Relaxed structures: Nb3Mn5Co3Zn

A uniaxial stress strained Nb3Mn5Co3Zn along [0001]. Positive strain is tensile. The atoms and the rest of the lattice relaxed, so that the only stress is the imposed one.

Nb3Mn5Co3Zn (P3m1), spin-polarized, relaxed in PBEsol:
{"group": "P3m1", "cell": {"a": 4.699, "c": 7.677}, "sites": [["Co", "3d", 0.0058, 0.5029, 0.1854], ["Mn", "1c", "2/3", "1/3", 0.4279], ["Mn", "1c", "2/3", "1/3", 0.9333], ["Mn", "3d", 0.3218, 0.1609, 0.689], ["Nb", "1a", 0, 0, 0.3693], ["Nb", "1a", 0, 0, 0.9979], ["Nb", "1b", "1/3", "2/3", 0.5114], ["Zn", "1b", "1/3", "2/3", 0.8786]]}

Nb3Mn5Co3Zn (P3m1), -1.5% uniaxial strain along [0001], spin-polarized, relaxed in PBEsol:
{"group": "P3m1", "cell": {"a": 4.721, "c": 7.562}, "sites": [["Co", "3d", 0.0061, 0.503, 0.1854], ["Mn", "1c", "2/3", "1/3", 0.4295], ["Mn", "1c", "2/3", "1/3", 0.9318], ["Mn", "3d", 0.3211, 0.1605, 0.6889], ["Nb", "1a", 0, 0, 0.3693], ["Nb", "1a", 0, 0, 0.9985], ["Nb", "1b", "1/3", "2/3", 0.5101], ["Zn", "1b", "1/3", "2/3", 0.8794]]}

Nb3Mn5Co3Zn (P3m1), -0.75% uniaxial strain along [0001], spin-polarized, relaxed in PBEsol:
{"group": "P3m1", "cell": {"a": 4.71, "c": 7.62}, "sites": [["Co", "3d", 0.0059, 0.503, 0.1854], ["Mn", "1c", "2/3", "1/3", 0.4286], ["Mn", "1c", "2/3", "1/3", 0.9326], ["Mn", "3d", 0.3214, 0.1607, 0.6889], ["Nb", "1a", 0, 0, 0.3694], ["Nb", "1a", 0, 0, 0.9982], ["Nb", "1b", "1/3", "2/3", 0.5107], ["Zn", "1b", "1/3", "2/3", 0.879]]}

Nb3Mn5Co3Zn (P3m1), +0.75% uniaxial strain along [0001], spin-polarized, relaxed in PBEsol:
{"group": "P3m1", "cell": {"a": 4.688, "c": 7.735}, "sites": [["Co", "3d", 0.0056, 0.5028, 0.1853], ["Mn", "1c", "2/3", "1/3", 0.4272], ["Mn", "1c", "2/3", "1/3", 0.9341], ["Mn", "3d", 0.3222, 0.1611, 0.689], ["Nb", "1a", 0, 0, 0.3692], ["Nb", "1a", 0, 0, 0.9976], ["Nb", "1b", "1/3", "2/3", 0.5121], ["Zn", "1b", "1/3", "2/3", 0.8782]]}

Nb3Mn5Co3Zn (P3m1), +1.5% uniaxial strain along [0001], spin-polarized, relaxed in PBEsol:
{"group": "P3m1", "cell": {"a": 4.678, "c": 7.792}, "sites": [["Co", "3d", 0.0055, 0.5028, 0.1854], ["Mn", "1c", "2/3", "1/3", 0.4265], ["Mn", "1c", "2/3", "1/3", 0.9348], ["Mn", "3d", 0.3227, 0.1613, 0.6891], ["Nb", "1a", 0, 0, 0.369], ["Nb", "1a", 0, 0, 0.9973], ["Nb", "1b", "1/3", "2/3", 0.5129], ["Zn", "1b", "1/3", "2/3", 0.8777]]}

Nb3Mn5Co3Zn (P3m1), +1.5% uniaxial strain along [0001], other dimensions held, spin-polarized, relaxed in PBEsol:
{"group": "P3m1", "cell": {"a": 4.699, "c": 7.792}, "sites": [["Co", "3d", 0.0055, 0.5027, 0.1855], ["Mn", "1c", "2/3", "1/3", 0.4266], ["Mn", "1c", "2/3", "1/3", 0.9345], ["Mn", "3d", 0.3223, 0.1612, 0.6889], ["Nb", "1a", 0, 0, 0.3691], ["Nb", "1a", 0, 0, 0.9973], ["Nb", "1b", "1/3", "2/3", 0.5128], ["Zn", "1b", "1/3", "2/3", 0.8779]]}
